Relaxed structures: P63/mmc C(0001) on R3m NiS(10-11)

16 cells of C(0001) on 3 of NiS(10-11), with [2-1-10] along [1-210]; the film is strained by +3.1% and −3.6% in the plane and +0.0% along its normal. The learned potential PET-MAD placed the film on the substrate, for up to three pairs of terminations. DFT then relaxed up to 6 Å on each side of the interface, with the rest of the substrate held and the rest of the film rigid, and the same atoms of each slab alone.

The strained slab of P63/mmc C(0001) alone (C128), relaxed in r2SCAN+rVV10:
128
Lattice="8.0582 4.9771 0 -8.6403 4.9771 0 0 0 24" pbc="T T F"
C 0.055 0.254 6.905
C -2.105 1.499 6.905
C -0.709 1.488 6.905
C 2.07 1.5 6.905
C -4.264 2.743 6.905
C -2.867 2.733 6.906
C -0.091 2.742 6.905
C 1.304 2.733 6.906
C 4.085 2.741 6.905
C -6.427 3.987 6.906
C -5.03 3.976 6.905
C -2.25 3.986 6.905
C -0.854 3.977 6.905
C 1.924 3.987 6.905
C 3.321 3.976 6.906
C 6.098 3.987 6.904
C -7.189 5.224 6.906
C -4.412 5.231 6.904
C -3.014 5.22 6.905
C -0.237 5.232 6.905
C 1.159 5.221 6.905
C 3.938 5.231 6.905
C 5.336 5.221 6.905
C -5.174 6.465 6.905
C -2.396 6.476 6.904
C -1 6.467 6.906
C 1.778 6.474 6.904
C 3.175 6.466 6.904
C -3.16 7.71 6.906
C -0.381 7.719 6.904
C 1.014 7.708 6.905
C -1.146 8.952 6.906
C 0.033 0.331 10.304
C -2.127 1.575 10.303
C 0.651 1.585 10.303
C 2.048 1.576 10.303
C -4.287 2.82 10.303
C -1.508 2.83 10.303
C -0.112 2.82 10.304
C 2.665 2.831 10.304
C 4.061 2.821 10.305
C -6.448 4.064 10.304
C -3.668 4.075 10.303
C -2.272 4.064 10.303
C 0.506 4.076 10.304
C 1.902 4.065 10.303
C 4.68 4.075 10.303
C 6.076 4.064 10.303
C -5.828 5.319 10.304
C -4.432 5.309 10.303
C -1.655 5.318 10.302
C -0.259 5.31 10.303
C 2.521 5.318 10.302
C 3.916 5.309 10.303
C 6.695 5.318 10.304
C -3.815 6.564 10.303
C -2.418 6.553 10.304
C 0.362 6.563 10.304
C 1.757 6.552 10.304
C 4.535 6.563 10.303
C -1.8 7.807 10.303
C -0.403 7.797 10.303
C 2.374 7.807 10.303
C 0.214 9.051 10.302
C 0.081 0.247 13.705
C -2.079 1.491 13.705
C -0.681 1.482 13.705
C 2.096 1.491 13.705
C -4.239 2.736 13.705
C -2.841 2.726 13.705
C -0.064 2.736 13.705
C 1.333 2.726 13.705
C 4.11 2.736 13.705
C -6.399 3.98 13.705
C -5.001 3.97 13.705
C -2.224 3.98 13.705
C -0.827 3.97 13.705
C 1.95 3.98 13.705
C 3.348 3.97 13.705
C 6.125 3.98 13.705
C -7.162 5.215 13.705
C -4.384 5.224 13.705
C -2.987 5.215 13.705
C -0.21 5.224 13.705
C 1.188 5.215 13.705
C 3.965 5.224 13.705
C 5.362 5.215 13.705
C -5.147 6.459 13.705
C -2.37 6.468 13.705
C -0.972 6.459 13.705
C 1.805 6.468 13.705
C 3.202 6.459 13.705
C -3.132 7.703 13.705
C -0.355 7.713 13.705
C 1.042 7.703 13.705
C -1.118 8.948 13.705
C 0.014 0.294 17.258
C -2.146 1.539 17.258
C 0.631 1.548 17.258
C 2.029 1.539 17.258
C -4.306 2.783 17.258
C -1.529 2.793 17.258
C -0.131 2.783 17.258
C 2.646 2.793 17.258
C 4.044 2.783 17.258
C -6.466 4.027 17.258
C -3.689 4.037 17.258
C -2.291 4.027 17.258
C 0.486 4.037 17.258
C 1.884 4.027 17.258
C 4.661 4.037 17.258
C 6.058 4.027 17.258
C -5.849 5.281 17.258
C -4.451 5.272 17.258
C -1.674 5.281 17.258
C -0.277 5.272 17.258
C 2.501 5.281 17.258
C 3.898 5.272 17.258
C 6.675 5.281 17.258
C -3.834 6.526 17.258
C -2.437 6.516 17.258
C 0.341 6.526 17.258
C 1.738 6.516 17.258
C 4.515 6.526 17.258
C -1.82 7.77 17.258
C -0.422 7.76 17.258
C 2.355 7.77 17.258
C 0.195 9.014 17.258
